Relaxed structures from a DFT study of these cases:
- an O vacancy with added H near the interface of amorphous Al2O3 on amorphous InGa3Zn2O8
- an O vacancy near the interface of amorphous Al2O3 on amorphous InGa3Zn2O8

They can include metastable forms and reference structures, such as a clean host or a free molecule. Learned potentials proposed many of the starting structures, and made any amorphous part.

A periodic cell (Al52Ga30HIn10O157Zn20, net moment 1 μB), relaxed in r2SCAN:
270
Lattice="11 0 0 0 11 0 0 0 25.3497" pbc="T T T"
Ga 8.347 3.922 0.237
O 7.85 9.4 0.209
O 0.255 9.894 0.264
In 2.453 3.903 0.501
Zn 3.573 0.671 0.693
O 5.54 7.188 0.667
Zn 7.6 0.369 0.751
Ga 9.561 9.088 0.925
Ga 5.496 5.226 0.992
Ga 3.42 7.35 1.004
O 5.75 3.188 1.221
O 3.644 5.472 1.172
O 8.942 5.462 1.163
O 1.495 7.728 1.186
In 10.975 6.184 1.267
O 8.939 2.808 1.595
O 2.962 2.266 1.688
Zn 10.881 2.837 1.711
O 3.278 10.066 1.698
O 0.329 0.961 1.762
Zn 1.414 9.719 1.897
O 8.968 10.559 2.123
O 6.252 0.35 2.168
O 0.802 4.424 2.292
O 9.842 7.8 2.316
Ga 6.009 2.088 2.631
O 5.984 5.522 2.803
Zn 8.277 6.412 2.764
O 3.912 7.807 2.786
O 7.218 8.013 3.025
Ga 10.259 0.36 3.189
Zn 8.684 3.669 3.278
Ga 5.603 7.295 3.366
Ga 3.83 9.829 3.43
Ga 2.808 1.995 3.474
In 7.267 10.018 3.473
O 0.365 9.818 3.597
O 0.917 6.69 3.808
O 4.626 2.535 3.874
O 7.265 2.459 3.928
Zn 4.762 4.574 3.923
Ga 10.692 8.058 3.953
O 2.848 0.312 4.106
Ga 1.255 4.787 4.065
O 9.993 1.896 4.247
O 8.71 5.252 4.286
Zn 2.753 7.122 4.318
O 5.399 9.737 4.379
O 1.737 2.936 4.584
O 3.084 5.211 4.666
O 8.693 10.697 4.883
O 2.936 8.887 5.039
Zn 1.594 10.327 5.13
Ga 8.3 1.537 5.198
O 5.175 7.212 5.183
Ga 5.472 2.446 5.575
O 5.895 4.256 5.618
O 10.035 7.998 5.635
O 0.506 4.707 5.809
Zn 10.699 2.905 5.86
Ga 4.605 8.842 5.977
O 6.641 1.121 6.074
In 7.817 5 6.2
Zn 4.813 5.844 6.424
O 8.739 2.882 6.483
In 2.428 3.876 6.544
Zn 10.749 6.331 6.595
O 4.027 2.428 6.738
In 9.137 9.59 6.68
O 0.566 10.296 6.704
O 4.533 10.442 6.988
O 7.1 9.163 7.188
O 0.948 2.461 7.43
Ga 6.316 10.809 7.375
O 9.189 5.759 7.493
O 1.333 7.054 7.483
Zn 1.537 0.607 7.731
O 6.335 5.994 7.655
O 3.647 5.092 7.757
O 4.228 8.04 7.783
Ga 0.864 8.751 7.789
O 8.855 0.269 8.053
Ga 4.442 1.919 8.45
In 8.04 2.227 8.467
O 10.121 8.895 8.501
O 6.13 1.17 8.683
Zn 2.905 6.716 8.686
Ga 3.871 9.781 8.675
In 6.207 7.824 8.758
O 3.146 0.734 8.899
O 2.047 9.503 8.93
Ga 5.477 4.826 8.958
Ga 0.382 2.73 9.208
O 7.147 3.997 9.151
Zn 8.8 5.119 9.245
O 9.661 3.223 9.516
O 5.5 9.699 9.624
O 0.257 0.874 9.721
O 4.526 3.29 9.668
O 1.647 3.955 9.79
Ga 9.607 10.906 9.752
Ga 9.517 7.913 9.927
O 4.897 6.307 9.963
O 7.787 7.35 10.012
Zn 1.902 0.03 10.355
O 10.075 6.233 10.379
Zn 6.322 0.231 10.547
O 8.223 0.977 10.556
O 2.168 6.942 10.619
Ga 3.102 3.353 10.813
O 9.822 9.47 11.012
In 0.795 5.422 11.118
O 3.019 9.833 11.334
O 2.479 1.768 11.537
In 9.146 2.577 11.623
Zn 7.871 6.29 11.715
Ga 4.461 6.372 11.749
O 0.02 3.516 11.943
Ga 2.232 8.312 11.883
O 5.351 1.036 12.048
O 3.547 4.686 12.038
O 8.259 4.457 12.167
O 6.11 6.858 12.446
Zn 3.689 0.214 12.501
O 10.314 1.105 12.838
Ga 1.096 1.573 12.794
Ga 9.885 9.089 12.844
O 3.531 7.483 12.972
O 8.552 7.793 13.013
O 0.682 8.342 13.005
O 0.669 5.646 13.26
Ga 6.208 1.883 13.386
O 1.986 0.09 13.512
Ga 6.783 8.223 13.52
O 8.053 2.124 13.638
Al 0.094 4.054 13.636
O 6.015 3.69 13.689
Zn 4.135 4.146 13.75
Al 7.863 4.072 13.84
O 6.61 10.014 13.766
O 1.322 2.869 14.067
Al 0.761 7.054 14.253
O 9.759 10.02 14.433
Ga 9.487 0.943 14.573
O 9.611 4.043 14.583
Al 3.778 7.5 14.788
O 7.545 5.564 14.855
O 4.25 5.713 15.025
O 5.556 1.368 15.107
O 5.833 7.601 15.111
O 3.401 9.29 15.099
Al 2.046 10.48 15.132
O 2.139 6.793 15.271
O 10.409 7.295 15.327
Al 6.522 10.854 15.281
O 3.345 3.434 15.497
Al 5.912 5.79 15.642
Al 8.857 6.501 15.692
Al 1.529 2.509 15.828
O 8.116 0.364 15.896
O 10.617 1.893 15.895
Al 2.613 5.134 15.883
Al 10.014 9.004 15.931
O 2.372 0.954 16.042
O 0.925 4.279 16.149
O 8.334 8.204 16.1
O 0.734 9.672 16.063
Al 4.856 2.706 16.15
Al 9.959 3.577 16.353
O 5.888 4.13 16.497
O 5.794 9.829 16.491
Al 6.645 8.237 16.701
Al 4.132 9.376 16.724
O 8.222 2.888 16.875
O 9.138 5.202 16.909
O 4.182 7.673 17.057
O 6.796 6.348 17.238
Al 7.466 4.448 17.266
Al 8.083 1.237 17.438
O 2.761 5.319 17.629
O 4.41 1.984 17.659
O 2.999 10.209 17.671
O 1.664 2.524 17.808
Al 1.248 9.628 17.788
Al 2.802 1.038 17.918
O 10.277 9.094 18.128
O 10.428 3.464 18.198
Al 1.304 4.342 18.209
Al 3.002 6.99 18.163
O 1.53 7.963 18.249
O 6.641 0.685 18.304
O 6.926 8.615 18.432
O 9.46 0.818 18.469
Al 0.037 1.798 18.53
O 0.986 0.198 18.603
O 0.258 5.759 18.567
H 7.798 4.551 18.895
Al 9.648 5.042 18.877
Al 7.335 6.978 18.922
Al 10.854 7.451 18.934
O 9.05 6.793 19.06
Al 5.242 1.63 19.204
Al 9.542 10.255 19.344
Al 6.468 10.152 19.365
O 3.519 0.96 19.668
O 4.852 9.384 19.707
O 3.603 6.789 19.802
O 1.926 4.255 20.035
O 6.111 6.326 20.017
O 6.075 3.043 20.119
O 8.036 10.079 20.221
O 0.531 1.892 20.26
Al 1.04 0.152 20.491
O 5.852 0.561 20.598
O 9.787 4.711 20.631
O 2.171 9.749 20.58
O 0.227 7.525 20.66
Al 5 7.824 20.658
Al 3.833 10.482 20.672
Al 5.988 4.726 20.774
Al 2.936 5.509 20.802
O 10.5 10.326 20.786
Al 1.341 3.059 21.23
Al 6.646 1.895 21.491
O 4.319 4.602 21.457
Al 0.061 5.856 21.511
Al 1.782 8.173 21.546
O 6.402 8.463 21.586
O 1.825 6.278 21.909
O 3.666 8.221 21.884
Al 7.68 9.556 21.889
O 8.315 2.37 21.993
O 7.214 4.889 22.084
Al 8.929 4.25 22.158
O 1.076 0.384 22.282
O 2.694 2.459 22.277
O 0.424 4.013 22.371
O 3.995 10.96 22.461
Al 10.683 10.18 22.61
Al 4.115 3.389 22.742
O 9.776 6.059 22.715
O 9.162 9.058 22.726
O 7.158 0.088 22.844
O 5.655 2.519 22.832
O 0.878 8.828 23.036
Al 2.54 0.819 23.056
O 5.059 6.38 23.344
Al 8.488 1.342 23.464
Al 6.635 5.791 23.514
Al 4.268 7.9 23.489
Al 5.438 10.819 23.536
Al 9.289 7.482 23.566
O 9.996 0.478 23.871
O 9.295 3.815 23.95
Al 0.066 3.965 24.075
O 7.63 7.129 24.093
O 5.442 9.146 24.116
O 4.051 3.491 24.48
O 2.934 8.003 24.624
O 2.131 0.547 24.706
Al 5.727 2.614 24.795
Al 1.108 8.383 24.786
O 5.122 0.891 24.883
O 7.545 1.923 24.853
O 6.659 4.588 24.859
O 0.943 5.173 24.988
O 10.327 7.692 24.983
O 0.521 2.589 25.081
Al 6.625 8.233 25.097
Al 0.422 0.749 25.245

A periodic cell (Al52Ga30HIn10O157Zn20, charge +1), relaxed in r2SCAN:
270
Lattice="11 0 0 0 11 0 0 0 25.3497" pbc="T T T"
Ga 8.367 3.921 0.242
O 7.869 9.391 0.212
O 0.272 9.896 0.278
In 2.472 3.899 0.494
O 5.557 7.201 0.639
Zn 3.582 0.671 0.697
Zn 7.611 0.358 0.751
Ga 9.581 9.084 0.93
Ga 5.518 5.23 0.978
Ga 3.439 7.348 1.016
O 5.774 3.182 1.218
O 3.667 5.47 1.162
O 8.959 5.459 1.175
O 1.518 7.728 1.191
In 10.993 6.185 1.271
O 8.944 2.804 1.606
O 2.977 2.27 1.692
Zn 10.889 2.844 1.714
O 3.292 10.07 1.71
O 0.342 0.967 1.771
Zn 1.43 9.719 1.906
O 8.977 10.551 2.134
O 6.266 0.342 2.172
O 0.807 4.427 2.308
O 9.858 7.794 2.321
Ga 6.021 2.08 2.628
O 5.993 5.526 2.794
Zn 8.294 6.404 2.776
O 3.931 7.805 2.791
O 7.236 8.002 3.049
Ga 10.274 0.359 3.186
Zn 8.673 3.665 3.283
Ga 5.616 7.293 3.38
Ga 3.84 9.831 3.442
Ga 2.818 1.993 3.475
In 7.275 10.009 3.474
O 0.372 9.817 3.602
O 0.929 6.692 3.824
O 7.268 2.44 3.94
O 4.637 2.53 3.872
Zn 4.771 4.568 3.906
Ga 10.701 8.058 3.96
O 2.853 0.313 4.114
Ga 1.266 4.787 4.074
O 10 1.872 4.266
O 8.703 5.236 4.303
Zn 2.767 7.121 4.325
O 5.409 9.736 4.389
O 1.749 2.931 4.589
O 3.099 5.205 4.663
O 8.678 10.681 4.904
O 2.94 8.891 5.038
Zn 1.599 10.332 5.139
Ga 8.305 1.52 5.209
O 5.168 7.214 5.19
Ga 5.486 2.442 5.57
O 5.9 4.254 5.612
O 10.018 7.983 5.628
O 0.515 4.694 5.816
Zn 10.696 2.902 5.87
Ga 4.603 8.844 5.989
O 6.648 1.124 6.099
In 7.805 4.989 6.222
Zn 4.794 5.834 6.411
O 8.747 2.862 6.491
In 2.428 3.848 6.541
Zn 10.743 6.319 6.598
O 4.044 2.43 6.736
In 9.126 9.57 6.686
O 0.533 10.287 6.683
O 4.526 10.446 6.991
O 7.088 9.159 7.196
O 0.949 2.444 7.435
O 1.345 7.053 7.442
Ga 6.306 10.803 7.391
O 9.192 5.728 7.495
O 6.31 6.004 7.644
O 3.628 5.083 7.741
Zn 1.491 0.567 7.777
O 4.208 8.05 7.794
Ga 0.851 8.736 7.766
O 8.856 0.251 8.064
Ga 4.443 1.919 8.451
In 8.039 2.213 8.471
O 10.111 8.842 8.468
O 6.128 1.169 8.692
Zn 2.889 6.704 8.686
Ga 3.853 9.793 8.68
In 6.182 7.821 8.77
O 3.147 0.746 8.905
Ga 5.457 4.826 8.943
O 2.013 9.56 8.879
O 7.13 3.992 9.076
Ga 0.371 2.743 9.208
Zn 8.773 5.128 9.266
O 9.648 3.217 9.512
O 5.494 9.709 9.614
O 0.252 0.878 9.702
O 4.512 3.296 9.661
O 1.632 3.962 9.787
Ga 9.598 10.922 9.766
O 4.857 6.298 9.947
Ga 9.502 7.903 9.919
O 7.78 7.309 9.977
Zn 1.907 0.068 10.375
O 10.067 6.231 10.373
Zn 6.304 0.238 10.561
O 8.215 0.987 10.55
O 2.099 6.958 10.58
Ga 3.087 3.354 10.808
O 9.817 9.475 10.977
In 0.775 5.422 11.146
O 2.994 9.818 11.304
O 2.461 1.769 11.529
In 9.147 2.579 11.637
Zn 7.858 6.308 11.748
Ga 4.455 6.365 11.746
Ga 2.186 8.305 11.867
O 0.003 3.542 11.954
O 3.526 4.686 12.027
O 5.331 1.021 12.053
O 8.224 4.445 12.12
O 6.088 6.898 12.406
Zn 3.693 0.165 12.513
O 10.318 1.103 12.816
Ga 1.099 1.563 12.811
Ga 9.862 9.11 12.829
O 3.497 7.484 12.927
O 8.502 7.856 12.949
O 0.643 8.338 12.995
O 0.656 5.654 13.279
Ga 6.2 1.833 13.419
O 1.992 0.071 13.504
Ga 6.744 8.252 13.538
O 8.046 2.108 13.609
O 5.994 3.655 13.662
Al 0.08 4.062 13.665
Zn 4.111 4.112 13.742
Al 7.844 4.076 13.809
O 6.581 10.048 13.787
O 1.312 2.866 14.063
Al 0.709 7.065 14.283
O 9.729 10.049 14.406
Ga 9.467 0.969 14.57
O 9.576 4.018 14.572
O 7.541 5.61 14.724
Al 3.775 7.504 14.731
O 4.214 5.706 14.976
O 5.547 1.339 15.135
O 5.747 7.623 15.058
O 3.39 9.284 15.101
Al 2.03 10.473 15.136
O 2.124 6.824 15.268
O 10.317 7.308 15.309
Al 6.524 10.818 15.344
O 3.324 3.429 15.493
Al 5.906 5.784 15.545
Al 1.501 2.522 15.832
Al 8.725 6.549 15.76
O 8.114 0.396 15.911
O 10.587 1.919 15.895
Al 2.598 5.145 15.864
Al 9.956 9.02 15.898
O 2.331 0.955 16.038
O 0.696 9.67 16.048
Al 4.845 2.708 16.145
O 0.902 4.3 16.117
O 8.273 8.281 16.114
Al 9.901 3.61 16.362
O 5.874 4.125 16.448
O 5.808 9.788 16.564
Al 4.131 9.361 16.72
Al 6.61 8.136 16.842
O 8.187 2.957 16.901
O 9.113 5.247 16.934
O 6.804 6.328 17.038
O 4.222 7.682 17.135
Al 7.401 4.548 17.309
Al 8.081 1.301 17.434
O 2.719 5.329 17.616
O 4.383 1.992 17.655
O 2.991 10.21 17.658
O 1.647 2.541 17.8
Al 1.225 9.634 17.769
Al 2.783 1.042 17.902
Al 2.976 6.991 18.145
O 10.428 3.502 18.198
Al 1.24 4.376 18.186
O 10.278 9.114 18.164
O 6.636 0.734 18.299
O 1.522 7.981 18.251
O 9.463 0.872 18.464
Al 0.039 1.834 18.529
O 6.964 8.624 18.53
O 0.982 0.202 18.603
O 0.2 5.803 18.556
H 7.807 4.554 18.931
Al 9.585 5.091 18.897
Al 10.856 7.487 18.976
Al 5.223 1.652 19.191
O 9.042 6.861 19.264
Al 6.488 10.213 19.336
Al 9.582 10.321 19.332
O 3.508 0.964 19.668
Al 7.459 7.403 19.712
O 3.537 6.795 19.803
O 4.91 9.391 19.797
O 1.881 4.284 20.039
O 6.048 6.306 19.969
O 6.069 3.045 20.108
O 8.068 10.186 20.216
O 0.539 1.891 20.261
Al 1.073 0.154 20.483
O 5.843 0.578 20.597
O 9.821 4.694 20.638
Al 4.941 7.757 20.576
O 2.212 9.747 20.61
Al 5.989 4.726 20.738
O 0.291 7.519 20.689
Al 3.858 10.512 20.685
Al 2.925 5.494 20.808
O 10.529 10.326 20.79
Al 1.343 3.059 21.228
O 6.799 8.223 21.269
O 4.323 4.594 21.444
Al 6.653 1.918 21.466
Al 0.101 5.84 21.516
Al 1.824 8.165 21.556
O 3.754 8.197 21.888
Al 7.777 9.579 21.862
O 8.323 2.358 21.99
O 7.239 4.888 22.045
O 1.866 6.272 21.961
Al 8.956 4.233 22.144
O 1.101 0.395 22.28
O 2.709 2.466 22.273
O 0.442 4.005 22.387
O 4.013 10.966 22.477
Al 10.734 10.186 22.61
Al 4.133 3.389 22.737
O 9.808 6.053 22.716
O 9.218 9.059 22.73
O 7.178 0.041 22.832
O 5.672 2.506 22.835
Al 2.557 0.831 23.06
O 0.928 8.838 23.051
O 5.108 6.356 23.329
Al 8.508 1.331 23.457
Al 6.683 5.766 23.497
Al 4.292 7.852 23.504
Al 5.46 10.822 23.533
Al 9.334 7.475 23.563
O 10.02 0.477 23.874
O 9.303 3.812 23.952
O 5.535 9.103 23.982
Al 0.075 3.968 24.084
O 7.668 7.118 24.07
O 4.072 3.475 24.48
O 2.973 8.015 24.639
O 2.144 0.555 24.712
O 7.56 1.899 24.847
Al 5.745 2.596 24.795
Al 1.135 8.388 24.796
O 5.148 0.864 24.899
O 6.686 4.584 24.859
O 0.959 5.171 25.001
O 10.354 7.692 24.991
O 0.53 2.594 25.095
Al 6.665 8.219 25.067
Al 0.434 0.753 25.25

A periodic cell (Al52Ga30HIn10O157Zn20, charge +3), relaxed in r2SCAN:
270
Lattice="11 0 0 0 11 0 0 0 25.3497" pbc="T T T"
O 5.38 7.088 0.2
O 7.835 9.41 0.189
Ga 8.242 3.978 0.278
O 0.23 9.911 0.318
In 2.435 3.859 0.465
Zn 7.523 0.352 0.667
Zn 3.6 0.655 0.705
Ga 5.444 5.233 0.912
Ga 9.53 9.113 0.957
O 8.844 5.545 1.085
Ga 3.252 7.273 1.078
O 5.847 3.253 1.171
O 3.593 5.424 1.19
In 10.898 6.189 1.279
O 1.402 7.738 1.259
O 8.93 2.889 1.601
O 2.999 2.269 1.677
O 3.245 10.078 1.726
O 0.316 1 1.801
Zn 10.862 2.865 1.751
Zn 1.386 9.749 1.947
O 6.226 0.395 2.145
O 8.939 10.594 2.107
O 0.739 4.468 2.313
O 9.779 7.809 2.344
Ga 6.011 2.135 2.602
O 5.943 5.617 2.706
Zn 8.185 6.445 2.739
O 3.889 7.786 2.759
O 7.105 8.078 2.79
Ga 10.216 0.379 3.21
Zn 8.665 3.704 3.309
Ga 5.569 7.364 3.41
In 7.244 10.048 3.424
Ga 2.811 2.02 3.467
Ga 3.81 9.866 3.45
O 0.323 9.84 3.622
O 4.624 2.591 3.833
O 7.246 2.488 3.921
Zn 4.751 4.636 3.866
O 0.876 6.716 3.867
Ga 10.645 8.076 3.972
O 2.846 0.347 4.135
Ga 1.235 4.811 4.076
O 9.962 1.926 4.258
O 8.641 5.313 4.27
Zn 2.712 7.145 4.335
O 5.398 9.684 4.347
O 1.732 2.963 4.565
O 3.075 5.243 4.649
O 8.661 10.716 4.856
O 2.933 8.911 5.022
Zn 1.577 10.35 5.139
Ga 8.267 1.554 5.198
O 5.194 7.221 5.211
Ga 5.467 2.49 5.537
O 5.877 4.305 5.569
O 9.955 8.011 5.641
O 0.482 4.705 5.818
Zn 10.656 2.92 5.886
O 6.603 1.135 6.043
Ga 4.586 8.844 5.996
In 7.774 5.038 6.204
Zn 4.763 5.835 6.424
O 8.697 2.902 6.486
In 2.402 3.862 6.532
Zn 10.714 6.34 6.58
O 4.037 2.465 6.716
In 9.104 9.621 6.674
O 0.497 10.305 6.677
O 4.504 10.456 6.971
O 7.071 9.186 7.18
O 0.929 2.444 7.422
Ga 6.283 10.831 7.357
O 9.157 5.772 7.489
O 1.28 7.093 7.452
O 3.574 5.109 7.739
O 6.288 6 7.661
Zn 1.498 0.575 7.759
O 4.187 8.056 7.793
Ga 0.805 8.775 7.785
O 8.842 0.292 8.034
Ga 4.436 1.946 8.429
In 8.03 2.233 8.479
O 10.078 8.957 8.547
O 6.121 1.19 8.665
Zn 2.841 6.72 8.665
Ga 3.842 9.812 8.67
In 6.171 7.839 8.762
O 3.141 0.776 8.897
O 2 9.599 8.859
Ga 5.471 4.842 8.979
O 7.137 4.007 9.148
Ga 0.364 2.729 9.196
Zn 8.789 5.115 9.239
O 9.65 3.228 9.517
O 4.503 3.316 9.648
O 5.476 9.722 9.6
O 0.234 0.876 9.714
Ga 9.602 10.877 9.729
O 1.611 3.957 9.789
O 4.872 6.316 9.971
O 7.739 7.393 10.037
Ga 9.474 7.932 9.958
Zn 1.9 0.09 10.367
O 10.005 6.238 10.403
Zn 6.318 0.231 10.527
O 8.228 0.972 10.537
O 2.024 6.97 10.539
Ga 3.077 3.362 10.796
In 0.74 5.416 11.126
O 9.777 9.475 11.054
O 2.978 9.827 11.288
O 2.469 1.779 11.547
In 9.162 2.541 11.631
Zn 7.911 6.28 11.718
Ga 4.51 6.326 11.766
Ga 2.182 8.301 11.819
O 5.357 0.982 12.041
O 0.007 3.514 11.962
O 3.524 4.683 12.026
O 8.302 4.445 12.181
Zn 3.699 0.164 12.487
O 6.144 6.782 12.498
Ga 1.114 1.564 12.834
O 10.329 1.09 12.886
O 3.522 7.492 12.875
Ga 9.87 9.085 12.893
O 0.671 8.346 13.003
O 8.571 7.742 13.084
O 0.659 5.652 13.275
Ga 6.207 1.826 13.389
O 2.021 0.08 13.524
O 8.056 2.114 13.644
O 5.993 3.651 13.592
Ga 6.793 8.195 13.553
Al 0.076 4.061 13.652
Zn 4.088 4.057 13.729
Al 7.851 4.008 13.813
O 6.66 9.985 13.781
O 1.292 2.871 14.098
Al 0.754 7.07 14.263
O 9.766 9.997 14.506
Ga 9.514 0.931 14.621
O 9.618 4.059 14.652
Al 3.758 7.508 14.66
O 4.157 5.695 14.926
O 7.55 5.405 14.998
O 5.54 1.282 15.088
O 5.773 7.549 15.073
O 3.436 9.268 15.103
Al 2.07 10.467 15.146
O 2.144 6.855 15.278
Al 6.565 10.789 15.318
O 10.417 7.288 15.368
O 3.306 3.419 15.503
Al 5.788 5.752 15.546
Al 8.873 6.514 15.72
O 8.128 0.426 15.909
Al 1.564 2.528 15.852
Al 2.61 5.183 15.901
O 10.634 1.913 15.976
Al 10.027 8.98 16.012
O 2.378 0.946 16.06
Al 4.796 2.606 16.108
O 0.787 9.631 16.096
O 0.949 4.322 16.197
O 8.289 8.136 16.185
O 5.817 4.022 16.314
Al 10.012 3.603 16.411
O 5.871 9.745 16.532
Al 4.189 9.36 16.707
Al 7.421 4.518 16.836
Al 6.562 8.046 16.849
O 8.222 2.965 16.985
O 9.102 5.261 17.046
O 6.594 6.179 17.149
O 4.35 7.712 17.224
Al 8.084 1.274 17.462
O 4.427 1.954 17.66
O 2.839 5.378 17.66
O 3.092 10.215 17.69
O 1.706 2.55 17.821
Al 1.346 9.63 17.808
Al 2.822 1.039 17.939
O 10.341 9.092 18.145
O 10.483 3.526 18.228
Al 1.377 4.377 18.223
O 6.655 0.637 18.281
Al 3.165 7.017 18.297
O 1.68 8.004 18.399
O 9.481 0.852 18.47
Al 0.07 1.823 18.503
O 6.898 8.512 18.539
O 1.026 0.205 18.597
O 0.355 5.839 18.562
H 6.215 5.866 18.669
Al 9.774 5.153 18.855
Al 10.974 7.515 19.016
Al 5.282 1.6 19.186
O 9.152 6.874 19.216
Al 6.443 10.117 19.337
Al 9.581 10.292 19.326
O 6.505 5.826 19.637
O 3.519 0.984 19.684
Al 7.565 7.369 19.693
O 3.858 6.715 19.946
O 4.931 9.291 20.019
O 6.241 2.887 20.099
O 1.957 4.28 20.064
O 0.536 1.903 20.244
O 8.051 10.056 20.179
Al 1.052 0.168 20.493
O 5.806 0.489 20.539
O 9.801 4.739 20.584
O 2.194 9.787 20.626
Al 3.864 10.539 20.715
Al 6.079 4.488 20.764
O 0.286 7.538 20.756
O 10.506 10.334 20.79
Al 3.024 5.459 20.876
Al 4.929 7.794 21.052
Al 1.338 3.06 21.221
O 6.865 8.022 21.241
O 4.406 4.464 21.429
Al 0.129 5.856 21.549
Al 6.75 1.642 21.563
Al 1.79 8.244 21.649
Al 7.73 9.53 21.854
O 8.386 2.36 21.987
O 7.273 4.89 22.031
O 1.9 6.259 21.95
Al 8.982 4.249 22.092
O 3.578 8.348 22.107
O 1.035 0.427 22.291
O 2.652 2.467 22.305
O 0.38 4.008 22.358
O 3.968 0.039 22.49
Al 10.669 10.241 22.635
Al 4.153 3.263 22.708
O 5.189 6.633 22.734
O 9.181 9.083 22.742
O 7.006 10.985 22.663
O 5.7 2.426 22.809
O 9.805 6.009 22.756
Al 2.492 0.824 23.081
O 0.848 8.882 23.102
Al 6.628 5.86 23.379
Al 5.413 10.848 23.52
Al 8.838 1.835 23.629
Al 9.318 7.485 23.559
Al 4.252 7.851 23.671
O 10.052 0.58 23.951
O 9.314 3.657 23.953
O 7.63 7.166 24.005
O 5.478 9.146 24.014
Al 0.093 3.997 24.084
O 4.09 3.503 24.439
O 2.133 0.541 24.739
O 6.612 4.645 24.724
O 2.856 7.927 24.703
O 7.554 1.955 24.84
Al 5.757 2.608 24.754
Al 1.051 8.406 24.841
O 5.166 0.881 24.916
O 0.926 5.213 24.999
O 10.296 7.706 25.007
Al 6.643 8.246 25.039
O 0.576 2.629 25.101
Al 0.441 0.764 25.303
